Relaxed structures from a DFT study of interstitial H in amorphous In-Zn oxide (In:Zn = 2:1)

They can include metastable forms and reference structures, such as a clean host or a free molecule. Learned potentials proposed many of the starting structures, and made any amorphous part.

A periodic cell (HIn48O96Zn24, charge +1), relaxed in r2SCAN:
169
Lattice="13.0295 0 0 0 13.0295 0 0 0 13.0295" pbc="T T T"
In 9.032 6.291 0.127
O 0.466 11.744 0.219
O 0.19 2.249 0.252
O 9.493 2.607 0.282
O 11.008 5.344 0.305
O 6.841 6.229 0.468
O 0.421 6.737 0.617
In 7.704 1.622 0.792
In 2.19 2.234 0.781
Zn 1.743 5.279 0.787
O 10.181 7.984 0.818
O 3.237 6.599 0.95
O 8.157 9.786 0.967
O 4.3 1.939 1.052
O 5.401 10.27 1.143
In 12.296 10.289 1.073
Zn 2.164 11.88 1.141
In 6.519 8.334 1.212
Zn 4.843 0.036 1.344
In 12.461 0.532 1.283
In 1.789 8.253 1.446
In 10.75 3.693 1.603
In 6.962 4.5 1.631
O 6.86 12.732 1.598
In 11.717 6.808 1.801
O 1.562 0.568 1.973
O 2.293 3.952 2.03
O 11.438 11.857 2.045
O 8.941 5.056 2.103
O 12.806 8.771 2.328
O 2.307 10.244 2.288
O 11.51 1.98 2.512
O 6.786 2.495 2.492
Zn 9.302 9.008 2.476
Zn 4.753 2.823 2.71
O 5.338 4.767 2.907
O 11.82 4.987 2.928
In 3.915 6.367 2.883
O 7.831 7.773 2.909
O 5.09 8.113 3.002
In 4.408 10.294 2.982
O 4.221 12.426 3.034
O 8.967 0.432 3.424
O 2.102 7.339 3.394
In 7.549 11.833 3.45
O 10.539 7.666 3.451
Zn 2.673 0.425 3.623
Zn 10.428 11.949 3.613
Zn 2.3 3.797 3.939
In 9.052 6.183 3.91
O 9.2 10.471 3.923
O 3.414 2.223 4
Zn 1.697 10.719 4.123
O 6.213 10.414 4.222
In 10.522 1.729 4.296
In 7.411 1.813 4.394
In 12.194 8.57 4.393
In 6.586 8.31 4.537
O 8.962 3.14 4.554
O 3.574 5.407 4.762
In 12.156 4.723 4.949
O 3.574 10.447 4.944
O 1.497 12.505 4.854
O 11.34 12.95 5.012
In 5.585 4.923 5.127
O 7.187 6.236 5.058
O 6.861 12.967 5.168
In 1.769 6.47 5.27
O 12.734 6.754 5.319
O 0.752 9.539 5.317
O 5.913 2.912 5.423
O 1.233 4.348 5.459
Zn 5.173 11.732 5.528
O 10.224 5.63 5.6
Zn 0.031 0.439 5.683
Zn 4.265 1.893 5.689
O 11.487 2.943 5.733
Zn 9.274 9.764 5.875
O 11.091 9.12 6.116
O 4.099 0.116 6.312
O 7.752 8.563 6.272
In 3.067 9.175 6.43
In 9.568 3.753 6.492
Zn 2.4 12.371 6.643
O 1.124 1.584 6.779
O 4.923 8.291 6.838
Zn 10.602 12.549 6.819
O 9.349 1.023 7.041
In 11.265 7.022 7.051
O 2.299 7.339 7.096
O 7.741 4.337 7.189
O 5.442 5.469 7.224
In 12.877 10.115 7.236
O 9.169 11.216 7.222
In 7.578 12.797 7.221
In 1.961 3.499 7.343
In 7.522 6.41 7.307
Zn 6.404 9.46 7.365
O 5.886 11.334 7.424
O 3.917 2.733 7.497
O 1.986 10.586 7.47
O 12.462 12.203 7.452
In 6.001 3.402 7.797
O 12.658 5.441 7.796
O 6.397 1.343 7.976
O 9.434 6.861 8.026
Zn 4.378 0.809 8.192
In 4.108 6.705 8.191
O 12.618 8.247 8.177
O 10.165 3.719 8.449
Zn 0.974 6.66 8.56
In 0.645 0.778 8.659
Zn 9.943 1.799 8.693
O 2.64 5.185 8.711
O 2.577 12.958 8.755
In 12.12 3.815 8.944
O 7.059 9.56 9.196
H 11.205 12.423 9.163
O 11.844 1.57 9.324
O 1.114 3.007 9.284
In 8.967 10.665 9.345
Zn 2.121 10.908 9.355
O 7.706 12.397 9.402
O 6.966 6.506 9.585
In 5.71 11.373 9.609
O 0.304 10.432 9.831
O 6.174 3.247 9.908
O 10.747 11.988 9.9
O 4.166 7.779 9.97
O 10.07 9.065 10.017
O 5.02 0.341 10.093
In 6.939 1.306 10.135
In 9.26 6.916 10.057
In 12.227 8.625 10.258
O 9.045 1.871 10.413
O 3.652 10.952 10.425
In 2.642 4.067 10.519
O 0.894 7.215 10.461
In 6.302 8.28 10.667
O 0.911 0.301 10.819
O 11.214 6.856 10.852
In 3.114 0.139 10.995
O 11.686 3.814 11.04
Zn 2.532 8.005 10.995
In 6.698 4.854 11.051
In 12.574 11.713 11.312
In 9.547 0.104 11.415
In 12.613 1.934 11.359
O 8.764 5.119 11.364
Zn 9.739 3.437 11.474
O 6.062 10.504 11.489
O 3.112 2.255 11.649
O 4.525 4.825 11.561
O 8.238 7.84 11.721
O 8.916 11.173 11.694
In 12.59 5.692 11.836
O 1.37 4.649 12.017
O 7.479 0.431 12.121
O 11.722 9.858 12.157
O 11.426 0.327 12.271
In 9.642 9.318 12.256
Zn 4.81 2.937 12.414
In 4.159 10.178 12.414
O 5.265 8.15 12.486
Zn 4.523 6.415 12.581
O 2.389 9.07 12.593
O 6.654 3.365 12.839
O 3.633 12.29 12.924
In 7.183 11.388 12.99

A periodic cell (HIn48O96Zn24, charge +1), relaxed in HSE06:
169
Lattice="13.0295 0 0 0 13.0295 0 0 0 13.0295" pbc="T T T"
In 9.031 6.3 0.108
O 0.224 2.213 0.226
O 0.462 11.743 0.227
O 9.469 2.627 0.298
O 10.988 5.342 0.299
O 6.898 6.255 0.503
O 0.409 6.733 0.616
In 7.684 1.64 0.778
In 2.197 2.211 0.796
Zn 1.733 5.271 0.781
O 10.169 7.979 0.802
O 8.144 9.773 0.948
O 4.299 1.933 1.046
O 3.235 6.587 0.952
O 5.386 10.249 1.149
In 12.294 10.302 1.079
In 6.522 8.334 1.207
Zn 2.16 11.866 1.152
Zn 4.838 0.021 1.342
In 12.463 0.541 1.285
In 1.782 8.242 1.452
In 10.715 3.712 1.617
In 6.971 4.514 1.632
O 6.865 12.724 1.591
In 11.704 6.811 1.777
O 1.557 0.561 1.98
O 2.272 3.931 2.018
O 8.94 5.047 2.135
O 11.462 11.869 2.054
O 12.799 8.774 2.311
O 2.316 10.223 2.297
O 11.49 1.991 2.489
O 6.797 2.497 2.487
Zn 9.299 9.014 2.462
Zn 4.764 2.826 2.701
O 5.346 4.773 2.895
O 11.821 4.999 2.911
In 3.93 6.376 2.873
O 7.843 7.782 2.915
O 5.109 8.105 3.014
In 4.408 10.283 2.986
O 4.201 12.402 3.022
O 8.964 0.432 3.431
O 2.109 7.318 3.384
O 10.545 7.66 3.425
In 7.547 11.845 3.453
Zn 2.675 0.424 3.626
Zn 10.421 11.968 3.603
Zn 2.317 3.795 3.933
In 9.053 6.201 3.906
O 9.192 10.484 3.908
O 3.429 2.22 3.999
Zn 1.723 10.694 4.143
O 6.216 10.422 4.211
In 10.536 1.735 4.286
In 7.418 1.81 4.385
In 12.186 8.54 4.379
In 6.617 8.326 4.514
O 8.97 3.104 4.58
O 3.591 5.415 4.741
In 12.166 4.742 4.922
O 1.52 12.489 4.865
O 3.592 10.385 4.961
O 11.331 12.967 5.014
In 5.589 4.928 5.122
O 7.182 6.244 5.054
O 6.872 12.973 5.17
In 1.786 6.467 5.261
O 12.753 6.747 5.317
O 0.696 9.556 5.29
O 5.929 2.924 5.406
O 1.25 4.356 5.463
Zn 5.186 11.72 5.539
O 10.227 5.648 5.582
Zn 0.04 0.396 5.687
Zn 4.295 1.882 5.681
O 11.488 2.979 5.692
Zn 9.267 9.762 5.873
O 11.07 9.079 6.091
O 4.109 0.106 6.311
O 7.727 8.565 6.265
In 9.584 3.779 6.476
In 3.111 9.171 6.497
Zn 2.409 12.365 6.655
O 1.11 1.579 6.787
Zn 10.6 12.535 6.823
O 4.911 8.293 6.979
O 9.346 0.987 7.075
In 11.253 7.03 7.052
O 2.31 7.328 7.082
O 7.754 4.338 7.181
O 5.445 5.462 7.223
In 12.871 10.107 7.187
O 9.159 11.198 7.234
In 7.579 12.793 7.229
In 1.976 3.479 7.332
In 7.516 6.396 7.306
Zn 6.419 9.459 7.398
O 5.897 11.335 7.441
O 12.468 12.176 7.434
O 3.93 2.732 7.479
O 1.976 10.566 7.469
In 6.022 3.395 7.785
O 12.619 5.474 7.831
O 6.405 1.343 7.976
O 9.42 6.86 8.026
Zn 4.384 0.812 8.188
In 4.107 6.673 8.226
O 12.591 8.284 8.167
O 10.194 3.7 8.413
Zn 0.958 6.684 8.543
In 0.646 0.785 8.661
Zn 9.946 1.802 8.7
O 2.647 5.16 8.708
O 2.567 12.958 8.752
In 12.125 3.821 8.946
O 7.056 9.571 9.233
H 11.186 12.484 9.214
O 11.855 1.559 9.332
O 1.107 3.018 9.257
In 8.963 10.675 9.352
Zn 2.103 10.928 9.354
O 7.697 12.393 9.408
O 6.957 6.502 9.585
In 5.709 11.377 9.626
O 6.211 3.241 9.889
O 0.316 10.429 9.897
O 10.738 12.001 9.921
O 4.154 7.716 10.018
O 10.07 9.084 10.016
O 5.017 0.343 10.089
In 6.944 1.298 10.128
In 9.266 6.923 10.05
In 12.215 8.645 10.248
O 9.047 1.859 10.422
O 0.871 7.245 10.435
O 3.651 10.953 10.42
In 2.623 4.062 10.516
In 6.304 8.265 10.666
O 0.914 0.298 10.811
O 11.21 6.877 10.856
In 3.117 0.14 10.996
O 11.693 3.806 11.034
In 6.699 4.846 11.029
Zn 2.498 8.023 10.998
In 12.575 11.718 11.331
In 9.545 0.103 11.428
In 12.605 1.92 11.356
O 8.753 5.124 11.353
Zn 9.732 3.439 11.485
O 4.534 4.828 11.542
O 6.049 10.527 11.507
O 3.105 2.262 11.641
O 8.251 7.843 11.692
O 8.913 11.182 11.711
In 12.572 5.701 11.831
O 1.362 4.694 11.988
O 7.483 0.441 12.126
In 9.636 9.32 12.247
O 11.698 9.878 12.18
O 11.421 0.332 12.274
Zn 4.795 2.961 12.421
In 4.162 10.18 12.415
Zn 4.474 6.439 12.537
O 5.292 8.141 12.482
O 2.416 9.057 12.617
O 6.642 3.389 12.851
O 3.619 12.284 12.917
In 7.187 11.386 12.993

A periodic cell (HIn48O96Zn24, charge -1), relaxed in r2SCAN:
169
Lattice="13.0295 0 0 0 13.0295 0 0 0 13.0295" pbc="T T T"
In 9.125 6.388 0.01
In 7.066 11.199 0.067
O 0.523 11.743 0.105
O 0.325 2.29 0.232
H 9.24 0.226 0.349
O 10.976 5.38 0.318
O 8.95 3.164 0.418
O 0.434 6.7 0.595
O 7.201 6.365 0.736
In 2.285 2.236 0.799
Zn 1.739 5.232 0.771
O 10.249 8.063 0.803
O 3.289 6.498 0.867
In 7.953 1.332 0.989
O 8.143 9.689 1.002
In 12.387 10.309 1.016
O 5.352 10.135 1.129
In 12.507 0.588 1.215
O 4.31 1.873 1.157
Zn 2.153 11.874 1.153
In 6.504 8.24 1.311
Zn 4.866 0.011 1.371
In 1.818 8.194 1.433
In 7.142 4.429 1.511
O 6.823 12.564 1.615
In 10.608 3.822 1.703
In 11.74 6.831 1.803
O 1.564 0.562 1.982
O 2.382 3.969 2.039
O 11.56 11.888 2.027
O 12.836 8.771 2.284
O 2.321 10.215 2.276
O 11.34 1.996 2.369
O 6.799 2.447 2.387
O 8.992 5.045 2.403
Zn 9.316 9.005 2.497
Zn 4.767 2.93 2.691
In 3.957 6.276 2.805
O 5.49 4.773 2.899
O 11.966 5 2.895
O 5.069 8.07 3.027
In 4.404 10.241 3.006
O 7.828 7.911 3.126
O 4.221 12.366 3.055
O 8.921 0.474 3.251
O 2.13 7.26 3.333
O 10.567 7.676 3.448
In 7.611 11.794 3.487
Zn 2.704 0.418 3.616
Zn 10.511 11.993 3.563
Zn 2.289 3.801 3.948
O 9.301 10.524 3.921
O 3.412 2.228 3.974
In 8.986 6.309 4.028
Zn 1.755 10.674 4.147
O 6.213 10.44 4.229
In 7.339 1.816 4.345
In 10.51 1.754 4.26
In 12.181 8.585 4.381
O 8.916 3.038 4.664
O 3.587 5.367 4.698
In 6.484 8.337 4.7
In 12.167 4.779 4.942
O 1.548 12.494 4.863
O 3.579 10.34 4.99
O 11.288 13 5.027
In 5.574 4.931 5.138
O 7.134 6.262 5.161
O 6.938 12.964 5.176
In 1.844 6.502 5.278
O 12.791 6.794 5.336
O 0.63 9.652 5.259
O 5.867 2.904 5.41
O 1.234 4.387 5.448
Zn 5.215 11.726 5.507
O 10.233 5.636 5.624
Zn 0.046 0.377 5.656
Zn 4.198 1.899 5.682
O 11.458 2.997 5.678
Zn 9.354 9.825 5.881
O 11.109 9.086 6.164
O 4.114 0.091 6.25
O 7.932 8.573 6.275
In 9.56 3.729 6.553
O 5.29 8.302 6.57
In 3.4 9.085 6.616
Zn 2.459 12.207 6.609
O 0.957 1.675 6.779
In 11.251 7.025 7.045
Zn 10.671 12.585 6.984
O 2.471 7.288 7.11
O 9.38 1.016 7.176
O 7.708 4.358 7.183
In 12.936 10.062 7.237
O 9.176 11.256 7.247
In 1.87 3.478 7.347
O 5.345 5.416 7.279
In 7.47 6.437 7.325
O 12.562 12.169 7.343
In 7.597 12.83 7.256
Zn 6.654 9.507 7.392
O 5.904 11.315 7.419
O 3.847 2.702 7.491
O 2.079 10.411 7.458
In 5.979 3.368 7.758
O 12.6 5.404 7.796
O 6.369 1.337 7.97
O 9.432 6.786 8.03
Zn 4.319 0.782 8.143
O 12.65 8.19 8.184
O 10.087 3.633 8.526
Zn 0.975 6.638 8.515
In 0.589 0.705 8.606
O 2.427 5.117 8.646
In 4.118 6.407 8.6
O 2.505 12.861 8.574
Zn 9.944 1.698 8.88
In 12.062 3.796 8.956
O 11.874 1.62 9.336
O 7.13 9.646 9.252
Zn 2.125 10.901 9.318
O 1.095 2.945 9.415
In 9.064 10.808 9.395
O 6.864 6.628 9.476
O 7.636 12.446 9.469
In 5.693 11.374 9.602
O 4.105 8.156 9.721
O 0.291 10.432 9.749
O 6.162 3.259 9.868
O 4.934 0.324 9.995
In 9.278 7.01 10.02
O 10.106 9.116 9.999
O 10.691 12.087 9.982
In 6.875 1.318 10.19
In 12.247 8.639 10.261
In 2.673 4.007 10.51
O 0.901 7.203 10.454
O 3.594 11.009 10.468
O 8.999 1.815 10.62
O 4.328 5.404 10.68
In 6.275 8.348 10.671
O 0.988 0.291 10.756
In 6.586 4.966 10.857
O 11.196 6.907 10.93
Zn 2.568 8.002 10.925
In 3.121 0.114 11.036
O 11.634 3.837 11.076
In 12.516 11.784 11.175
In 12.806 2.044 11.302
O 8.675 5.196 11.254
In 9.689 0.06 11.527
Zn 9.645 3.511 11.493
O 5.967 10.469 11.502
O 8.259 7.914 11.648
O 3.246 2.253 11.689
In 12.607 5.696 11.821
O 8.724 11.231 11.776
O 1.373 4.613 11.993
O 11.7 9.935 12.124
In 9.639 9.393 12.25
O 11.594 0.483 12.254
O 6.601 1.198 12.318
In 4.086 10.132 12.42
Zn 5.119 2.481 12.465
Zn 4.606 6.091 12.548
O 5.299 7.929 12.46
O 2.363 9.003 12.572
O 5.793 4.314 12.78
O 3.653 12.253 12.964

A periodic cell (HIn48O96Zn24, charge -1), relaxed in HSE06:
169
Lattice="13.0295 0 0 0 13.0295 0 0 0 13.0295" pbc="T T T"
In 7.052 11.147 0.085
O 0.525 11.734 0.114
O 0.336 2.267 0.209
O 10.95 5.383 0.331
H 9.236 0.263 0.363
O 8.934 3.187 0.43
O 0.423 6.71 0.59
In 2.279 2.227 0.799
Zn 1.723 5.232 0.774
O 7.34 6.359 0.827
O 10.256 8.078 0.786
In 7.914 1.347 0.943
O 3.286 6.477 0.876
O 8.121 9.643 0.997
In 12.382 10.323 1.025
O 4.303 1.892 1.14
O 5.33 10.104 1.112
In 12.502 0.601 1.222
Zn 2.149 11.882 1.171
Zn 4.867 0.027 1.346
In 6.512 8.203 1.312
In 1.817 8.188 1.439
In 7.182 4.426 1.532
O 6.824 12.551 1.592
In 10.588 3.837 1.728
In 11.732 6.844 1.783
O 1.549 0.575 1.982
O 2.341 3.945 2.03
O 11.585 11.903 2.042
O 12.833 8.777 2.271
O 2.326 10.199 2.269
O 11.331 2.013 2.371
O 6.802 2.43 2.388
Zn 9.305 8.997 2.497
O 8.973 4.904 2.573
Zn 4.774 2.936 2.681
In 3.971 6.288 2.803
O 5.495 4.778 2.885
O 11.974 5.022 2.874
O 5.088 8.065 3.022
In 4.406 10.24 2.992
O 4.176 12.348 2.993
O 7.831 7.915 3.166
O 8.922 0.454 3.265
O 2.145 7.258 3.332
O 10.571 7.663 3.428
In 7.607 11.802 3.488
Zn 2.701 0.426 3.612
Zn 10.492 12.018 3.553
Zn 2.297 3.792 3.942
O 9.291 10.533 3.908
O 3.428 2.227 3.975
In 8.976 6.322 4.038
Zn 1.762 10.674 4.142
O 6.205 10.449 4.21
In 7.338 1.798 4.337
In 10.52 1.759 4.266
In 12.18 8.558 4.368
O 3.599 5.364 4.677
In 6.479 8.349 4.711
O 8.914 2.948 4.758
In 12.169 4.799 4.909
O 1.555 12.496 4.864
O 3.58 10.325 4.977
O 11.287 13.014 5.03
In 5.576 4.934 5.132
O 7.119 6.268 5.175
O 0.591 9.673 5.224
O 6.942 12.96 5.181
In 1.855 6.482 5.266
O 12.808 6.789 5.332
O 5.885 2.917 5.4
O 1.241 4.386 5.451
Zn 5.231 11.708 5.529
O 11.463 3.037 5.641
O 10.241 5.656 5.621
Zn 0.05 0.362 5.66
Zn 4.23 1.893 5.676
Zn 9.347 9.809 5.878
O 11.103 9.056 6.136
O 4.122 0.084 6.244
O 7.913 8.574 6.286
In 9.579 3.767 6.551
O 5.278 8.337 6.555
In 3.386 9.076 6.597
Zn 2.466 12.206 6.607
O 0.933 1.682 6.794
In 11.252 7.03 7.046
Zn 10.666 12.559 6.978
O 2.465 7.288 7.08
O 9.382 0.963 7.227
O 7.725 4.37 7.197
In 12.938 10.055 7.193
In 1.887 3.463 7.341
O 5.343 5.408 7.278
In 7.467 6.432 7.327
O 9.167 11.23 7.261
O 12.563 12.144 7.348
In 7.601 12.827 7.268
Zn 6.646 9.508 7.414
O 2.075 10.397 7.446
O 5.919 11.328 7.442
O 3.858 2.703 7.475
In 6.004 3.367 7.745
O 12.567 5.441 7.841
O 6.378 1.339 7.969
O 9.428 6.799 8.023
Zn 4.325 0.784 8.133
O 12.631 8.229 8.179
O 10.122 3.615 8.5
Zn 0.972 6.654 8.504
In 0.582 0.708 8.607
O 2.425 5.114 8.632
In 4.126 6.37 8.623
O 2.49 12.869 8.561
Zn 9.954 1.697 8.894
In 12.075 3.801 8.964
O 7.118 9.652 9.276
Zn 2.113 10.922 9.302
O 11.887 1.619 9.356
O 1.089 2.963 9.391
In 9.062 10.817 9.397
O 6.842 6.63 9.467
O 7.63 12.445 9.491
In 5.7 11.381 9.621
O 4.108 8.109 9.741
O 6.204 3.267 9.846
O 0.308 10.433 9.812
O 4.93 0.326 9.989
In 9.295 7.04 9.997
O 10.111 9.136 9.997
O 10.682 12.074 10.018
In 6.874 1.323 10.185
In 12.247 8.658 10.257
O 0.883 7.221 10.44
In 2.638 4.014 10.506
O 3.593 11.027 10.455
O 9.001 1.804 10.636
O 4.317 5.36 10.675
In 6.263 8.338 10.672
O 0.987 0.297 10.75
In 6.598 4.969 10.835
Zn 2.557 7.991 10.933
In 3.118 0.133 11.022
O 11.188 6.937 10.957
O 11.64 3.844 11.075
O 8.681 5.211 11.213
In 12.52 11.786 11.196
In 12.78 2.028 11.304
In 9.685 0.053 11.542
Zn 9.634 3.517 11.5
O 5.943 10.453 11.512
O 8.278 7.925 11.615
O 3.234 2.269 11.676
In 12.595 5.709 11.819
O 8.715 11.238 11.822
O 1.356 4.645 11.98
O 11.688 9.954 12.145
In 9.643 9.405 12.24
O 11.587 0.473 12.268
O 6.578 1.246 12.299
In 4.06 10.187 12.416
Zn 5.102 2.533 12.454
Zn 4.599 6.054 12.549
O 5.388 7.837 12.474
O 2.415 8.978 12.59
O 5.837 4.352 12.773
O 3.63 12.274 12.946
In 9.159 6.422 12.958

A periodic cell (HIn48O96Zn24, charge +1), relaxed in r2SCAN:
169
Lattice="13.0295 0 0 0 13.0295 0 0 0 13.0295" pbc="T T T"
O 0.391 11.719 0.083
In 9.066 6.285 0.176
O 0.156 2.268 0.271
O 11.018 5.35 0.349
O 9.461 2.632 0.396
O 6.922 6.226 0.461
O 0.415 6.747 0.621
In 7.706 1.575 0.835
In 2.154 2.232 0.791
Zn 1.753 5.291 0.78
O 3.235 6.628 0.928
O 10.197 7.985 0.868
O 8.138 9.738 0.953
In 12.26 10.278 0.975
Zn 2.078 11.846 1.042
O 4.263 1.92 1.071
O 5.389 10.248 1.123
In 6.499 8.304 1.246
Zn 4.804 0.02 1.335
In 12.412 0.523 1.26
In 1.782 8.276 1.436
In 6.987 4.488 1.635
O 6.842 12.704 1.608
In 10.764 3.692 1.675
O 1.534 0.523 1.927
In 11.742 6.811 1.852
O 2.294 3.962 2.027
O 11.429 11.825 2.03
O 8.954 5.058 2.161
O 12.787 8.807 2.3
O 2.306 10.262 2.256
O 6.771 2.495 2.502
Zn 9.296 9.014 2.516
O 11.531 1.969 2.568
Zn 4.743 2.834 2.706
O 5.348 4.781 2.89
In 3.911 6.37 2.858
O 7.829 7.781 2.939
O 11.83 4.993 2.98
O 5.09 8.116 3.012
In 4.411 10.317 2.967
O 4.246 12.443 3.055
O 8.963 0.461 3.407
O 2.094 7.341 3.365
O 10.544 7.674 3.486
In 7.56 11.86 3.474
Zn 2.667 0.428 3.577
Zn 10.46 11.972 3.632
Zn 2.296 3.805 3.938
O 9.214 10.492 3.921
O 3.407 2.227 3.997
In 9.06 6.191 3.955
Zn 1.705 10.724 4.108
O 6.219 10.432 4.222
In 10.528 1.73 4.354
In 7.414 1.844 4.398
In 12.189 8.619 4.395
O 8.976 3.149 4.607
In 6.58 8.335 4.564
O 3.574 5.425 4.741
O 1.51 12.516 4.821
O 3.583 10.446 4.921
In 12.162 4.731 5.008
In 5.578 4.948 5.117
O 7.188 6.255 5.074
O 11.29 12.951 5.082
O 6.863 13.002 5.178
In 1.776 6.5 5.253
O 12.74 6.779 5.297
O 0.743 9.571 5.307
O 5.921 2.946 5.434
O 1.244 4.37 5.46
Zn 5.171 11.756 5.528
Zn 0.029 0.396 5.668
Zn 4.274 1.908 5.684
O 10.212 5.643 5.67
O 11.482 2.963 5.802
Zn 9.302 9.837 5.888
O 11.098 9.135 6.15
O 4.103 0.136 6.322
O 7.799 8.577 6.273
In 3.137 9.205 6.447
In 9.573 3.72 6.571
Zn 2.385 12.417 6.632
O 1.134 1.57 6.765
O 4.993 8.316 6.844
In 11.301 7.031 7.032
Zn 10.66 12.622 7.04
O 9.37 1.12 7.113
O 2.351 7.362 7.067
O 7.766 4.391 7.249
O 5.462 5.5 7.213
O 9.149 11.307 7.194
In 7.582 12.869 7.223
In 1.954 3.489 7.334
In 7.556 6.461 7.29
In 12.909 10.123 7.261
Zn 6.478 9.501 7.381
O 5.896 11.35 7.422
O 12.564 12.225 7.392
O 3.919 2.763 7.487
O 2.027 10.607 7.451
In 6.002 3.447 7.811
O 12.673 5.43 7.761
O 6.381 1.391 7.983
O 9.461 7.034 8.101
O 12.699 8.207 8.144
Zn 4.365 0.841 8.201
In 4.128 6.715 8.187
Zn 1.018 6.634 8.53
In 0.594 0.767 8.64
O 10.129 3.857 8.564
O 2.646 5.217 8.708
Zn 9.949 1.855 8.795
O 2.563 12.986 8.768
H 9.945 8.537 8.886
In 12.128 3.852 8.969
O 7.153 9.593 9.203
O 11.861 1.699 9.305
O 1.137 3.041 9.28
In 9.022 10.847 9.349
Zn 2.113 10.943 9.341
O 7.646 12.464 9.409
O 7.008 6.423 9.628
O 10.261 9.183 9.558
In 5.704 11.388 9.6
O 0.291 10.432 9.757
O 6.12 3.264 9.926
O 10.662 12.144 9.864
O 4.215 7.753 9.985
O 4.995 0.356 10.106
In 9.277 6.451 10.059
In 6.903 1.336 10.164
In 12.306 8.598 10.228
O 3.653 10.94 10.398
O 8.994 1.907 10.471
In 2.628 4.072 10.516
O 0.917 7.195 10.455
In 6.429 8.275 10.651
O 0.851 0.302 10.785
O 11.209 6.856 10.802
In 3.072 0.147 10.982
Zn 2.554 8.009 10.954
O 11.674 3.836 11.081
In 6.641 4.817 11.14
In 12.39 11.759 11.133
In 9.524 0.069 11.374
In 12.607 1.943 11.366
O 8.732 4.992 11.479
O 6.059 10.497 11.469
Zn 9.765 3.348 11.588
O 4.477 4.821 11.597
O 8.424 7.777 11.574
O 3.07 2.25 11.667
O 8.869 11.089 11.667
In 12.579 5.699 11.86
O 1.362 4.661 12.02
O 11.643 9.812 12.044
O 7.493 0.4 12.148
O 11.369 0.391 12.297
In 9.602 9.29 12.329
Zn 4.763 2.917 12.447
In 4.167 10.17 12.38
Zn 4.439 6.484 12.486
O 5.351 8.128 12.454
O 2.412 9.049 12.565
O 6.611 3.335 12.865
O 3.608 12.273 12.903
In 7.16 11.366 12.995
